Relaxed structures: AtCl3

Shear strain was applied to AtCl3 between [100] and [001]. The strain is the decrease of the right angle between them, in hundredths of a radian. Only the atoms relaxed in the strained cells.

AtCl3 (Cmc21), relaxed in r2SCAN+D3(BJ) (our DFT code):
{"group": "Cmc2_1", "cell": {"a": 6.659, "b": 9.931, "c": 7.653}, "sites": [["At", "4a", 0, 0.1701, 0.0154], ["Cl", "4a", 0, 0.0774, 0.6743], ["Cl", "4a", 0, 0.277, 0.3054], ["Cl", "4a", 0, 0.393, 0.8699]]}

AtCl3 (Cmc21), relaxed in r2SCAN+rVV10 (our DFT code):
{"group": "Cmc2_1", "cell": {"a": 6.507, "b": 9.599, "c": 7.843}, "sites": [["At", "4a", 0, 0.1658, 0.011], ["Cl", "4a", 0, 0.09, 0.6698], ["Cl", "4a", 0, 0.2663, 0.2997], ["Cl", "4a", 0, 0.4024, 0.8844]]}

AtCl3 (Cmc21), relaxed in HSE06+D3 (VASP) (doubtful: it relaxed to a cell whose proportions differ from the given one's by over 8%):
{"group": "Cmc2_1", "cell": {"a": 7.159, "b": 10.363, "c": 7.402}, "sites": [["At", "4a", 0, 0.1733, 0.0191], ["Cl", "4a", 0, 0.0625, 0.6825], ["Cl", "4a", 0, 0.2844, 0.3089], ["Cl", "4a", 0, 0.3776, 0.8543]]}

AtCl3 (Cmc21), +1.8% shear strain between [100] and [001], relaxed in r2SCAN+D3(BJ) (our DFT code) (doubtful):
{"group": "Cc", "cell": {"a": 6.66, "b": 9.943, "c": 7.649, "beta": 91.03}, "sites": [["At", "4a", 0.4989, 0.3296, 0.9843], ["Cl", "4a", 0.0006, 0.2773, 0.1944], ["Cl", "4a", 0.0006, 0.0771, 0.8259], ["Cl", "4a", 0.4999, 0.1074, 0.1306]]}

AtCl3 (Cmc21), +1.8% shear strain between [100] and [001], relaxed in rVV10 (our DFT code) (doubtful: it relaxed to a cell whose proportions differ from the given one's by over 8%):
{"group": "Cc", "cell": {"a": 6.517, "b": 9.495, "c": 7.967, "beta": 91.03}, "sites": [["At", "4a", 0.4991, 0.3343, 0.9915], ["Cl", "4a", 0.0003, 0.4118, 0.611], ["Cl", "4a", 0.0007, 0.262, 0.1979], ["Cl", "4a", 0.5, 0.4016, 0.3347]]}

AtCl3 (Cmc21), +1.8% shear strain between [100] and [001], relaxed in r2SCAN+rVV10 (our DFT code):
{"group": "Cc", "cell": {"a": 6.509, "b": 9.602, "c": 7.841, "beta": 91.03}, "sites": [["At", "4a", 0.4989, 0.3341, 0.989], ["Cl", "4a", 0.0001, 0.4024, 0.6157], ["Cl", "4a", 0.0003, 0.0898, 0.8302], ["Cl", "4a", 0.0008, 0.2663, 0.2002]]}

AtCl3 (Cmc21), +1.8% shear strain between [100] and [001], relaxed in HSE06+D3 (VASP) (doubtful: it relaxed to a cell whose proportions differ from the given one's by over 8%):
{"group": "Cc", "cell": {"a": 7.163, "b": 10.357, "c": 7.404, "beta": 91.05}, "sites": [["At", "4a", 0.4994, 0.3266, 0.9809], ["Cl", "4a", 0.0003, 0.2846, 0.1912], ["Cl", "4a", 0.0004, 0.0625, 0.8173], ["Cl", "4a", 0.4998, 0.1223, 0.1457]]}

AtCl3 (Cmc21), +3.6% shear strain between [100] and [001], relaxed in r2SCAN+D3(BJ) (our DFT code) (doubtful):
{"group": "Cc", "cell": {"a": 6.66, "b": 9.943, "c": 7.65, "beta": 92.07}, "sites": [["At", "4a", 0.4978, 0.3296, 0.9844], ["Cl", "4a", 0.001, 0.0769, 0.8253], ["Cl", "4a", 0.0015, 0.2776, 0.1947], ["Cl", "4a", 0.4997, 0.1073, 0.1307]]}

AtCl3 (Cmc21), +3.6% shear strain between [100] and [001], relaxed in rVV10 (our DFT code) (doubtful: it relaxed to a cell whose proportions differ from the given one's by over 8%):
{"group": "Cc", "cell": {"a": 6.518, "b": 9.495, "c": 7.968, "beta": 92.06}, "sites": [["At", "4a", 0.4982, 0.3345, 0.9915], ["Cl", "4a", 0.0005, 0.4115, 0.6111], ["Cl", "4a", 0.0015, 0.2615, 0.1979], ["Cl", "4a", 0.4999, 0.4016, 0.3345]]}

AtCl3 (Cmc21), +3.6% shear strain between [100] and [001], relaxed in r2SCAN+rVV10 (our DFT code):
{"group": "Cc", "cell": {"a": 6.51, "b": 9.602, "c": 7.842, "beta": 92.06}, "sites": [["At", "4a", 0.4978, 0.3343, 0.9889], ["Cl", "4a", 0.0002, 0.4023, 0.6156], ["Cl", "4a", 0.0006, 0.0899, 0.8303], ["Cl", "4a", 0.0013, 0.2662, 0.2003]]}

AtCl3 (Cmc21), +3.6% shear strain between [100] and [001], relaxed in HSE06+D3 (VASP) (doubtful: it relaxed to a cell whose proportions differ from the given one's by over 8%):
{"group": "Cc", "cell": {"a": 7.164, "b": 10.357, "c": 7.405, "beta": 92.09}, "sites": [["At", "4a", 0.4993, 0.3265, 0.981], ["Cl", "4a", 0.0001, 0.0626, 0.8174], ["Cl", "4a", 0.0013, 0.2845, 0.1913], ["Cl", "4a", 0.4994, 0.1221, 0.1454]]}

AtCl3 (Cmc21), +5.4% shear strain between [100] and [001], relaxed in r2SCAN+D3(BJ) (our DFT code) (doubtful):
{"group": "Cc", "cell": {"a": 6.662, "b": 9.943, "c": 7.651, "beta": 93.1}, "sites": [["At", "4a", 0.4967, 0.3297, 0.9844], ["Cl", "4a", 0.0015, 0.0769, 0.8256], ["Cl", "4a", 0.0023, 0.2772, 0.1947], ["Cl", "4a", 0.4994, 0.1073, 0.1304]]}

AtCl3 (Cmc21), +5.4% shear strain between [100] and [001], relaxed in rVV10 (our DFT code) (doubtful: it relaxed to a cell whose proportions differ from the given one's by over 8%):
{"group": "Cc", "cell": {"a": 6.519, "b": 9.495, "c": 7.969, "beta": 93.09}, "sites": [["At", "4a", 0.4964, 0.3343, 0.9915], ["Cl", "4a", 0.0003, 0.0981, 0.8347], ["Cl", "4a", 0.0008, 0.4119, 0.6106], ["Cl", "4a", 0.0024, 0.2619, 0.1983]]}

AtCl3 (Cmc21), +5.4% shear strain between [100] and [001], relaxed in r2SCAN+rVV10 (our DFT code):
{"group": "Cc", "cell": {"a": 6.511, "b": 9.602, "c": 7.843, "beta": 93.09}, "sites": [["At", "4a", 0.4966, 0.3343, 0.9889], ["Cl", "4a", 0.0003, 0.4022, 0.6156], ["Cl", "4a", 0.0008, 0.0899, 0.8302], ["Cl", "4a", 0.0023, 0.2661, 0.2005]]}

AtCl3 (Cmc21), +5.4% shear strain between [100] and [001], relaxed in HSE06+D3 (VASP) (doubtful: it relaxed to a cell whose proportions differ from the given one's by over 8%):
{"group": "Cc", "cell": {"a": 7.165, "b": 10.357, "c": 7.407, "beta": 93.14}, "sites": [["At", "4a", 0.4985, 0.3267, 0.9808], ["Cl", "4a", 0.0009, 0.0626, 0.8174], ["Cl", "4a", 0.0013, 0.2844, 0.1914], ["Cl", "4a", 0.4994, 0.1223, 0.1455]]}
